Relaxed point defects in Rh3Ga2Li (P-6m2)

Each is one defect in a periodic cell, named by the atoms that it adds and removes. Nearby atoms may have rearranged, and its site needn't be the most stable one. Unless it was free, the lattice is the bulk crystal's, which may come from another functional.

One Ga vacancy (Ga23Li12Rh36), relaxed in r2SCAN:
71
Lattice="8.4021 0 -5.3342 -4.2011 7.2765 -5.3342 4.2011 7.2765 5.3342" pbc="T T T"
Rh 4.155 7.164 -9.276
Ga 4.251 4.88 -8.001
Rh 2.112 6.06 -7.735
Rh 4.201 9.702 -7.694
Rh 6.181 3.654 -6.726
Rh -0.175 7.151 -6.646
Rh 4.277 7.181 -6.611
Rh 6.346 11.028 -6.611
Li 6.342 8.444 -5.64
Li 2.042 8.477 -5.64
Ga 6.473 5.915 -5.36
Li 7.106 1.677 -5.334
Ga 4.416 2.351 -5.308
Li 4.247 4.825 -5.334
Ga 2.131 6.046 -5.334
Ga -2.143 6.287 -5.308
Ga 4.201 9.702 -5.181
Li -0.019 4.908 -5.029
Rh 2.221 3.62 -4.057
Rh 8.206 7.188 -4.022
Rh 4.42 7.251 -4.015
Rh 0.021 7.491 -4.022
Rh 1.969 10.737 -4.015
Rh 6.214 11.117 -4.015
Rh 6.227 3.735 -3.942
Ga 6.371 1.207 -2.957
Ga 8.362 4.793 -2.957
Ga -2.131 8.552 -2.957
Rh 2.11 6.055 -2.934
Rh 8.405 9.714 -2.934
Rh 4.201 2.29 -2.667
Ga 4.201 4.793 -2.667
Rh -1.984 6.131 -2.667
Rh 10.386 6.131 -2.667
Ga 2.1 8.489 -2.667
Ga 6.302 8.489 -2.667
Rh 4.201 9.702 -2.667
Ga 4.201 12.128 -2.667
Ga 2.031 1.207 -2.377
Ga 0.04 4.793 -2.377
Rh 6.293 6.055 -2.401
Ga 10.533 8.552 -2.377
Rh -0.003 9.714 -2.401
Rh 2.175 3.735 -1.392
Rh 6.181 3.62 -1.277
Rh 0.196 7.188 -1.312
Rh 3.982 7.251 -1.319
Rh 8.381 7.491 -1.312
Rh 6.433 10.737 -1.319
Rh 2.188 11.117 -1.319
Li 8.421 4.908 -0.306
Ga 4.201 9.702 -0.153
Li 1.297 1.677 0
Ga 3.986 2.351 -0.026
Li 0 3.923 0
Li 4.155 4.825 0
Ga 1.929 5.915 0.026
Ga 6.271 6.046 0
Ga 10.546 6.287 -0.026
Ga 0 9.737 0
Li 0 12.18 0
Li 2.06 8.444 0.306
Li 6.361 8.477 0.306
Rh 4.125 7.181 1.277
Rh 8.577 7.151 1.312
Rh 2.056 11.028 1.277
Rh 2.221 3.654 1.392
Rh 6.29 6.06 2.401
Rh 4.201 9.702 2.36
Ga 4.151 4.88 2.667
Rh 4.247 7.164 3.942
